Relaxed crystal structures

ScPt6Zn (P4/mmm), relaxed in r2SCAN:
{"group": "P4/mmm", "cell": {"a": 3.947, "c": 7.829}, "sites": [["Sc", "1a", 0, 0, 0], ["Zn", "1b", 0, 0, 0.5], ["Pt", "1c", 0.5, 0.5, 0], ["Pt", "1d", 0.5, 0.5, 0.5], ["Pt", "4i", 0, 0.5, 0.2553]]}

YPt12Zn3 (Im-3m), relaxed in r2SCAN:
{"group": "Im-3m", "cell": {"a": 7.9}, "sites": [["Y", "2a", 0, 0, 0], ["Zn", "6b", 0, 0.5, 0.5], ["Pt", "24h", 0, 0.2554, 0.2554]]}

CaPt12Zn3 (Im-3m), relaxed in r2SCAN:
{"group": "Im-3m", "cell": {"a": 7.878}, "sites": [["Ca", "2a", 0, 0, 0], ["Zn", "6b", 0, 0.5, 0.5], ["Pt", "24h", 0, 0.2555, 0.2555]]}

Pt6ZnAl (P4/mmm), relaxed in r2SCAN:
{"group": "P4/mmm", "cell": {"a": 3.895, "c": 7.773}, "sites": [["Al", "1a", 0, 0, 0], ["Zn", "1b", 0, 0, 0.5], ["Pt", "1c", 0.5, 0.5, 0], ["Pt", "1d", 0.5, 0.5, 0.5], ["Pt", "4i", 0, 0.5, 0.2472]]}

IrPt5ZnAl (P4/mmm), relaxed in r2SCAN:
{"group": "P4/mmm", "cell": {"a": 3.856, "c": 7.868}, "sites": [["Al", "1a", 0, 0, 0], ["Zn", "1b", 0, 0, 0.5], ["Ir", "1c", 0.5, 0.5, 0], ["Pt", "1d", 0.5, 0.5, 0.5], ["Pt", "4i", 0, 0.5, 0.2428]]}

IrPt8Zn2Al (P4/mmm), relaxed in r2SCAN:
{"group": "P4/mmm", "cell": {"a": 3.865, "c": 11.79}, "sites": [["Al", "1a", 0, 0, 0], ["Ir", "1c", 0.5, 0.5, 0], ["Pt", "4i", 0, 0.5, 0.162], ["Zn", "2g", 0, 0, 0.3342], ["Pt", "2h", 0.5, 0.5, 0.3314], ["Pt", "2e", 0, 0.5, 0.5]]}

YPt4Zn (F-43m), relaxed in PBEsol:
{"group": "F-43m", "cell": {"a": 7.456}, "sites": [["Y", "4a", 0, 0, 0], ["Zn", "4c", 0.25, 0.25, 0.25], ["Pt", "16e", 0.6243, 0.6243, 0.6243]]}

Pt4Cu2ZnAl (P4/mmm), relaxed in r2SCAN:
{"group": "P4/mmm", "cell": {"a": 3.974, "c": 6.973}, "sites": [["Al", "1a", 0, 0, 0], ["Zn", "1b", 0, 0, 0.5], ["Cu", "1c", 0.5, 0.5, 0], ["Cu", "1d", 0.5, 0.5, 0.5], ["Pt", "4i", 0, 0.5, 0.2453]]}

Rh2ZnAl (Fm-3m), relaxed in r2SCAN:
{"group": "Fm-3m", "cell": {"a": 5.956}, "sites": [["Al", "4a", 0, 0, 0], ["Zn", "4b", 0.5, 0.5, 0.5], ["Rh", "8c", 0.25, 0.25, 0.25]]}

LiPt4CuZnAl (P4/mmm), relaxed in PBEsol:
{"group": "P4/mmm", "cell": {"a": 3.971, "c": 6.867}, "sites": [["Al", "1a", 0, 0, 0], ["Zn", "1b", 0, 0, 0.5], ["Cu", "1c", 0.5, 0.5, 0], ["Li", "1d", 0.5, 0.5, 0.5], ["Pt", "4i", 0, 0.5, 0.2466]]}

TiPt6Zn (P4/mmm), relaxed in r2SCAN:
{"group": "P4/mmm", "cell": {"a": 3.915, "c": 7.766}, "sites": [["Ti", "1a", 0, 0, 0], ["Zn", "1b", 0, 0, 0.5], ["Pt", "1c", 0.5, 0.5, 0], ["Pt", "1d", 0.5, 0.5, 0.5], ["Pt", "4i", 0, 0.5, 0.2469]]}

Pt4Cu2ZnAl (P4/mmm), relaxed in r2SCAN:
{"group": "P4/mmm", "cell": {"a": 4, "c": 6.882}, "sites": [["Al", "1a", 0, 0, 0], ["Cu", "1b", 0, 0, 0.5], ["Cu", "1c", 0.5, 0.5, 0], ["Zn", "1d", 0.5, 0.5, 0.5], ["Pt", "4i", 0, 0.5, 0.2455]]}

Pt4Cu2ZnAl (Cmmm), relaxed in r2SCAN:
{"group": "Cmmm", "cell": {"a": 5.654, "b": 6.881, "c": 5.66}, "sites": [["Al", "2a", 0, 0, 0], ["Cu", "2b", 0.5, 0, 0], ["Zn", "2c", 0.5, 0, 0.5], ["Cu", "2d", 0, 0, 0.5], ["Pt", "8m", 0.25, 0.25, 0.2485]]}
